Relaxed structures: amorphous Hf51Al38Zr11 oxide

A learned potential made each cell by melting and quenching, and DFT then relaxed it at 0 K.

A cell of the glass, with its volume free (Al14Hf19O67Zr4), relaxed in r2SCAN+rVV10:
104
Lattice="10.6329 0 0 0 10.6329 0 0 0 10.6329" pbc="T T T"
Al 6.052 1.072 0.016
O 0.678 4.055 0.047
O 8.406 3.621 0.227
O 10.5 1.486 0.291
O 3.097 2.771 0.43
O 7.782 0.752 0.546
O 5.032 10.267 0.461
Al 5.697 6.268 0.677
O 9.365 8.699 0.841
Al 8.914 2.06 0.888
O 4.796 4.729 0.879
Zr 0.972 5.867 0.893
O 7.396 6.147 1.095
O 2.884 6.475 1.215
Al 2.903 8.222 1.285
Al 7.948 9.695 1.253
Hf 0.284 9.969 1.304
Hf 1.408 2.653 1.379
O 9.809 6.16 1.579
O 5.579 1.549 1.723
Al 5.306 3.237 1.796
O 1.671 0.697 1.908
O 1.188 8.211 1.878
O 5.151 6.938 2.202
Hf 8.487 4.811 2.348
O 6.666 9.041 2.312
O 9.3 2.808 2.439
O 1.752 4.51 2.423
Hf 5.036 10.364 2.489
O 9.3 10.37 2.539
O 6.722 3.858 2.705
O 3.491 8.889 2.799
Hf 3.779 5.521 2.892
O 4.301 3.629 3.289
O 3.653 0.844 3.431
O 0.974 2.43 3.586
Hf 6.472 7.441 3.734
Al 1.939 0.904 3.754
O 9.998 4.715 3.994
O 7.812 5.911 4.003
O 6.007 0.44 4.128
Hf 1.818 8.223 4.086
O 1.002 10.079 4.053
Al 9.704 2.6 4.168
O 5.147 5.827 4.4
O 2.295 6.113 4.372
Hf 1.26 4.254 4.575
O 7.805 8.895 4.622
Hf 9.597 9.749 4.574
Hf 6.078 4.013 4.709
Al 4.468 1.142 4.957
O 9.402 1.06 4.997
O 0.007 7.913 4.961
O 8.089 3.246 5.062
O 5.45 8.498 5.106
O 2.591 1.339 5.441
Al 6.534 9.967 5.387
O 2.81 8.312 5.729
O 5.247 2.504 5.767
O 10.514 3.141 5.82
Hf 8.913 5.08 5.83
O 2.462 4.157 6.206
O 4.879 0.003 6.32
O 6.832 5.003 6.357
Al 4.352 8.764 6.519
O 7.345 0.384 6.622
O 0.327 5.712 6.747
O 8.466 6.825 6.683
O 9.503 9.588 6.654
Hf 8.803 1.985 6.784
Hf 2.556 6.253 6.864
O 4.41 6.858 7.083
Hf 10.218 7.783 7.098
Zr 2.351 2.094 7.204
Al 5.706 1.361 7.393
O 7.06 2.521 7.728
Zr 6.394 6.516 7.679
O 6.372 8.628 7.669
O 9.129 3.961 7.812
O 1.502 7.789 7.928
O 1.671 0.317 8.03
O 3.757 9.285 8.089
O 4.101 2.247 8.188
Hf 7.994 9.837 8.337
O 9.297 0.883 8.468
O 0.812 2.574 8.523
Hf 0.361 4.539 8.64
O 5.518 4.806 8.672
O 2.47 4.979 8.65
O 9.234 8.296 8.776
Al 2.11 9.299 8.837
O 6.127 0.358 8.928
Zr 7.332 3.909 9.148
O 7.76 5.929 9.098
Al 0.323 0.883 9.172
Hf 5.126 9.045 9.529
Hf 4.061 3.794 9.584
O 10.571 6.247 9.715
O 5.362 7.1 9.834
O 0.705 9.901 9.959
O 5.839 2.795 10.224
O 7.284 8.968 10.206
O 3.075 8.812 10.332
Hf 8.787 7.115 10.434

A cell of the glass, with its volume free (Al14Hf19O67Zr4), relaxed in r2SCAN+rVV10:
104
Lattice="10.8414 0 0 0 10.8414 0 0 0 10.8414" pbc="T T T"
O 3.877 3.976 0.066
O 10.462 8.058 0.268
O 10.496 2.412 0.541
O 6.085 6.402 0.507
Hf 3.219 9.693 0.478
Hf 1.433 6.978 0.564
Hf 9.238 9.56 0.837
O 7.303 10.786 0.883
O 1.084 4.397 1.119
O 8.776 6.267 1.115
O 0.206 10.476 1.097
Al 6.11 9.508 1.261
Hf 6.033 1.584 1.51
O 7.3 3.014 1.517
O 3.033 6.085 1.563
Hf 2.969 4.001 1.947
Al 7.241 6.664 1.892
O 2.166 8.533 1.864
O 4.825 10.441 1.985
O 2.475 0.146 2.107
O 4.138 2.335 2.081
Al 0.042 3.131 2.153
O 6.981 8.407 2.261
Al 9.83 6.117 2.579
O 0.62 6.666 2.551
O 9.652 4.349 2.739
Al 7.908 3.941 2.849
O 6.702 5.287 2.914
O 9.716 9.481 2.903
Hf 0.963 9.903 2.902
O 1.626 2.943 3.135
O 10.321 1.83 3.318
Hf 3.825 0.783 3.501
O 5.864 1.334 3.545
Hf 2.542 6.846 3.468
O 8.651 6.958 3.491
O 3.817 4.923 3.613
O 4.484 7.355 3.989
Zr 8.152 8.803 4.146
Al 5.562 5.741 4.219
O 7.848 2.908 4.291
O 1.72 8.56 4.402
O 1.643 0.371 4.46
Al 9.051 1.614 4.511
Al 0.863 1.999 4.565
O 8.351 0.077 4.81
Al 6.114 2.575 4.832
O 1.854 5.569 4.932
O 4.041 2.193 5.192
O 5.537 4.217 5.202
O 6.611 6.824 5.234
O 6.493 9.476 5.302
O 4.061 10.299 5.251
Hf 3.48 4.308 5.609
O 10.318 1.548 5.796
O 1.574 3.147 5.804
Hf 5.077 8.183 5.814
O 8.898 8.344 5.886
Hf 2.123 9.744 6.022
O 9.863 6.125 6.092
O 6.388 1.532 6.205
Al 7.236 10.78 6.262
O 4.158 6.209 6.354
Hf 0.619 5.118 6.509
O 0.207 9.624 6.716
Hf 7.897 6.636 6.842
Al 10.398 7.905 6.781
Hf 4.526 0.888 6.86
O 7.805 4.643 6.908
O 2.467 0.606 7.048
Al 10.12 0.29 7.07
O 3.42 8.582 7.085
O 1.123 7.051 7.181
O 2.526 4.73 7.538
O 6.245 7.902 7.542
O 8.47 10.754 7.532
Hf 1.74 2.382 7.807
O 5.913 10.664 7.9
O 0.146 3.802 8.006
Zr 3.009 6.745 7.98
O 3.914 2.397 8.118
O 9.425 7.555 8.191
O 0.216 1.068 8.329
Zr 7.687 4.037 8.731
O 7.903 2.093 9.031
O 7.475 6.192 8.986
O 4.51 6.43 9.325
Zr 7.41 0.318 9.368
O 5.812 4.045 9.465
Hf 6.162 7.687 9.526
Al 4.579 2.773 9.715
O 1.706 2.588 9.795
O 9.195 4.615 9.935
O 0.537 5.997 9.861
Hf 9.312 6.735 9.987
O 2.304 0.033 10.136
Hf 0.247 3.993 10.098
O 9.386 10.785 10.09
O 2.552 8.044 10.154
Hf 0.467 0.836 10.341
O 5.459 1.412 10.384
O 7.865 8.486 10.379
Al 5.035 5.268 10.53
O 5.163 9.109 10.664

A cell of the glass, with its volume free (Al14Hf19O67Zr4), relaxed in r2SCAN+rVV10:
104
Lattice="10.6322 0 0 0 10.6322 0 0 0 10.6322" pbc="T T T"
O 0.296 5.615 0.058
O 6.312 5.788 0.198
O 7.028 8.472 0.228
O 10.162 9.325 0.357
O 6.847 2.453 0.549
O 1.402 3.499 0.557
O 8.933 7.132 0.937
O 0.878 0.732 1.025
O 3.239 1.995 1.027
O 3.708 5.684 1.043
O 8.403 0.424 1.057
O 1.464 7.558 1.233
O 2.871 9.679 1.272
O 8.602 4.293 1.588
Al 5.369 5.239 1.604
Hf 8.359 9.185 1.582
Hf 1.721 5.432 1.728
Hf 3.729 7.868 1.759
Al 1.591 2.215 1.861
Hf 0.981 9.485 1.947
Al 9.147 5.894 2.087
Al 6.571 2.326 2.224
O 5.489 3.749 2.519
O 5.485 6.695 2.614
O 2.488 3.87 2.811
O 5.448 1.127 2.851
O 0.151 2.462 2.945
Al 9.289 3.314 2.921
O 0.039 5.477 2.915
O 9.828 9.282 3.05
O 2.678 6.682 3.18
O 7.108 9.079 3.235
O 7.895 2.332 3.326
Hf 3.922 2.515 3.257
O 2.254 1.345 3.42
O 4.284 9.049 3.354
O 8.365 6.324 3.613
O 1.466 9.493 3.962
Hf 6.665 7.282 4.079
Zr 5.806 10.374 4.348
Al 0.897 1.791 4.467
O 9.296 3.851 4.629
Al 3.093 9.417 4.616
Al 2.927 6.413 4.862
Hf 10.085 5.69 4.993
Al 7.9 2.662 5.112
O 4.366 2.799 5.134
Hf 10.272 9.565 5.119
O 3.978 0.148 5.345
O 10.196 0.966 5.292
O 4.555 5.814 5.333
O 7.073 0.996 5.361
O 5.828 8.614 5.436
O 9.809 7.614 5.459
O 1.476 5.608 5.58
O 3.1 7.989 5.701
O 6.712 3.823 5.796
O 7.118 6.639 6.043
O 1.609 2.141 6.087
Al 4.966 4.223 6.136
O 8.465 9.579 6.518
O 0.918 9.435 6.594
O 8.73 2.561 6.801
Hf 3.584 1.664 6.898
O 9.265 5.521 6.851
Hf 5.254 7.234 6.861
O 3.445 3.876 7.087
Zr 8.564 7.631 7.143
Hf 7.624 0.754 7.351
Hf 0.07 1.9 7.42
O 5.522 1.594 7.497
Hf 7.667 4.409 7.558
Hf 1.971 5.157 7.632
Hf 2.401 8.659 7.685
O 5.686 5.128 7.759
O 4.572 8.871 7.849
O 2.84 0.04 7.904
O 3.542 6.59 7.899
O 0.473 3.813 8.221
O 1.055 6.969 8.209
O 9.394 0.601 8.352
O 6.656 7.453 8.49
O 7.296 2.884 8.844
O 6.893 0.056 9.039
O 3.443 2.099 9.068
O 9.108 7.658 9.068
O 0.923 1.351 9.19
O 2.668 4.84 9.511
O 8.285 5.141 9.47
Hf 5.667 9.138 9.525
Zr 5.562 1.885 9.571
Hf 4.553 5.75 9.583
O 1.692 9.079 9.559
Al 0.176 3.995 9.987
Hf 0.275 7.566 10.01
Zr 2.601 0.309 10.066
Al 7.707 6.848 10.127
O 4.661 0.104 10.226
Hf 9.849 0.726 10.332
O 9.562 2.792 10.339
O 4.827 3.8 10.279
Al 3.106 3.299 10.368
O 4.393 7.74 10.433
Al 7.974 3.642 10.469

A cell of the glass, with its volume free (Al14Hf19O67Zr4), relaxed in r2SCAN+rVV10:
104
Lattice="10.6449 0 0 0 10.6449 0 0 0 10.6449" pbc="T T T"
O 3.162 1.203 0.029
Al 6.788 3.007 0.023
Hf 1.569 5.768 0.152
Hf 9.352 1.416 0.292
O 3.726 5.075 0.435
O 1.149 7.835 0.526
O 9.087 8.003 0.722
Hf 4.71 10.608 0.669
O 5.303 2.808 1.008
O 8.177 3.149 1.177
O 0.441 4.837 1.34
O 5.407 6.667 1.378
O 8.202 5.835 1.47
O 0.193 2.082 1.72
O 3.894 9.128 1.737
O 6.356 10.001 1.651
O 9.181 0.109 1.918
O 2.409 6.513 2.141
Al 1.447 8.052 2.318
Hf 4.043 5.514 2.439
Al 8.856 7.219 2.441
O 1.338 9.924 2.434
O 4.319 0.92 2.496
Al 0.389 3.635 2.499
Al 0.191 0.597 2.642
Hf 5.564 8.251 2.621
Al 4.764 2.605 2.69
O 3.29 3.611 2.669
Al 7.778 10.107 2.68
Hf 7.841 4.322 2.804
O 7.607 8.375 3.028
O 10.468 7.597 3.124
O 5.762 4.137 3.237
O 9.618 3.939 3.525
Hf 3.097 10.265 3.589
O 1.889 1.43 3.72
O 8.111 6.071 3.937
O 4.773 6.765 3.907
O 1.282 4.096 4.049
O 2.197 8.361 4.074
O 10.02 0.959 4.17
O 4.956 9.471 4.184
O 7.441 0.067 4.349
Al 2.658 3.025 4.258
O 7.489 2.822 4.453
O 4.45 2.488 4.606
Al 8.509 1.471 4.955
Al 5.961 3.508 5.027
Al 10.488 4.309 5.047
Zr 0.502 7.969 5.121
Al 6.231 9.809 5.343
O 2.916 0.186 5.606
Zr 0.906 1.095 5.575
O 10.186 5.937 5.673
O 10.104 2.777 5.848
O 0.23 9.852 5.801
O 6.311 5.112 5.854
Zr 7.986 6.63 5.863
O 2.352 2.769 6.044
Hf 4.676 6.668 5.961
O 6.47 8.111 5.952
O 3.303 5.315 6.188
O 9.217 8.162 6.241
Hf 4.085 1.515 6.565
O 5.589 0.1 6.716
O 8.527 0.984 6.657
O 5.716 2.821 6.69
O 1.312 7.621 6.896
O 3.99 8.226 6.997
Hf 9.507 9.837 7.468
O 0.538 0.946 7.6
O 0.419 4.347 7.557
Hf 2.444 4.252 7.715
O 8.406 5.9 7.808
Hf 9.829 2.545 7.91
Hf 6.369 4.351 7.937
O 5.694 6.441 7.852
Hf 10.568 6.386 7.852
O 7.538 9.553 7.945
Al 2.63 8.029 8.203
Hf 5.738 8.634 8.241
O 3.155 2.147 8.27
O 7.97 3.084 8.307
Zr 7.015 0.942 8.452
O 4.367 4.597 8.677
O 1.976 6.301 8.717
O 10.057 8.367 8.81
O 2.14 9.654 8.759
O 9.027 0.669 8.953
O 5.707 2.619 9.197
Hf 1.593 0.736 9.412
O 5.427 10.337 9.382
O 4.041 7.865 9.473
O 0.052 2.353 9.709
O 2.059 3.928 9.732
O 10.237 5.902 9.786
O 6.703 7.605 9.787
O 6.777 4.852 10.014
Hf 5.052 6.263 9.972
Hf 3.851 3.099 10.129
Hf 8.328 6.442 10.195
O 7.323 1.287 10.499
Al 10.46 8.747 10.514
O 0.182 10.486 10.574
